Relaxed structures: LaScO3/SrHfO3 on KTaO3(001)

Each layer is strained to the substrate's lattice, and an alloy is one ordered cell. In a superlattice, the layers' middles were held while the interfaces relaxed.

A superlattice of the two layers (Hf13La11O72Sc11Sr13), relaxed in r2SCAN:
120
Lattice="5.643 0 0 0 5.643 0 0 -0.0114 49.7749" pbc="T T T"
O 3.967 1.163 0.368
O 4.48 3.961 0.37
La 5.59 2.586 2.042
O 2.339 2.936 2.043
La 2.856 5.434 2.047
O 0.497 0.138 2.063
O 3.973 1.149 3.68
O 4.489 3.965 3.678
Sc 2.834 2.819 4.116
Sc 5.634 5.637 4.101
O 1.153 1.673 4.518
O 1.674 4.493 4.51
La 2.761 0.213 6.154
O 3.356 2.668 6.155
La 0.063 3.035 6.153
O 5.108 5.487 6.156
O 1.155 1.67 7.781
O 1.666 4.492 7.781
Sc 0 0 8.207
Sc 2.821 2.821 8.207
O 3.977 1.151 8.633
O 4.488 3.973 8.633
O 0.535 0.152 10.258
La 5.583 2.605 10.258
O 2.287 2.973 10.258
La 2.881 5.426 10.258
O 3.977 1.151 11.884
O 4.488 3.973 11.884
Sc 0 0 12.31
Sc 2.821 2.821 12.31
O 1.155 1.67 12.736
O 1.666 4.492 12.736
La 2.762 0.217 14.362
O 3.356 2.67 14.362
La 0.06 3.038 14.362
O 5.108 5.491 14.362
O 1.154 1.672 15.986
O 1.665 4.494 15.989
Sc 5.639 0.004 16.417
Sc 2.821 2.823 16.417
O 3.972 1.15 16.845
O 4.487 3.975 16.853
O 0.525 0.158 18.467
La 5.58 2.616 18.488
O 2.297 2.966 18.463
La 2.875 5.432 18.482
O 3.969 1.156 20.113
O 4.478 3.969 20.162
Sc 0.013 0.007 20.513
Sc 2.789 2.817 20.512
O 1.105 1.704 20.902
O 1.612 4.448 20.881
Sr 2.778 0.184 22.517
La 0.029 3.05 22.488
O 3.274 2.752 22.618
O 5.26 5.519 22.623
O 1.1 1.742 24.36
O 1.68 4.52 24.424
Hf 5.61 0.039 24.651
Hf 2.855 2.849 24.65
O 3.905 1.107 24.907
O 4.561 3.925 24.882
O 2.598 2.845 26.749
O 0.231 0.045 26.75
Sr 0.027 2.803 26.775
Sr 2.794 5.613 26.779
O 3.926 4.535 28.747
O 4.549 1.718 28.758
Hf 2.809 2.809 28.841
Hf 0.018 5.635 28.842
O 1.762 1.057 28.945
O 1.069 3.882 28.935
O 5.563 0.012 30.936
O 2.903 2.84 30.935
Sr 5.617 2.796 30.943
Sr 2.853 5.612 30.945
Hf 0 -0.004 33.033
O 1.071 1.746 33.015
Hf 2.821 2.817 33.033
O 1.751 4.568 33.015
O 3.892 1.066 33.05
O 4.572 3.888 33.05
O 0.029 -0.005 35.125
Sr 2.814 -0.005 35.125
Sr 0.008 2.816 35.125
O 2.793 2.816 35.125
Hf 0 -0.006 37.218
O 1.751 1.065 37.236
O 4.572 1.745 37.2
Hf 2.821 2.815 37.218
O 1.071 3.886 37.236
O 3.892 4.566 37.2
Sr 2.829 -0.007 39.311
O 5.614 -0.007 39.311
O 2.85 2.814 39.311
Sr 5.635 2.814 39.311
Hf 0.004 -0.002 41.411
O 3.898 1.072 41.44
O 1.066 1.749 41.36
Hf 2.816 2.818 41.402
O 4.564 3.893 41.442
O 1.754 4.569 41.362
Sr 2.791 0.017 43.491
Sr 0.029 2.84 43.492
O 2.708 2.791 43.494
O 0.113 5.62 43.496
O 4.575 1.75 45.474
O 3.889 4.565 45.466
Hf 5.628 -0.001 45.609
Hf 2.837 2.819 45.575
O 1.724 1.098 45.697
O 1.106 3.916 45.692
Sr 2.848 0.003 47.656
O 3.071 2.782 47.682
Sr 5.621 2.833 47.654
O 5.394 5.597 47.666
O 1.074 1.742 49.561
O 1.768 4.556 49.57
Hf 2.777 2.791 49.736
Sc 0.039 5.606 49.739
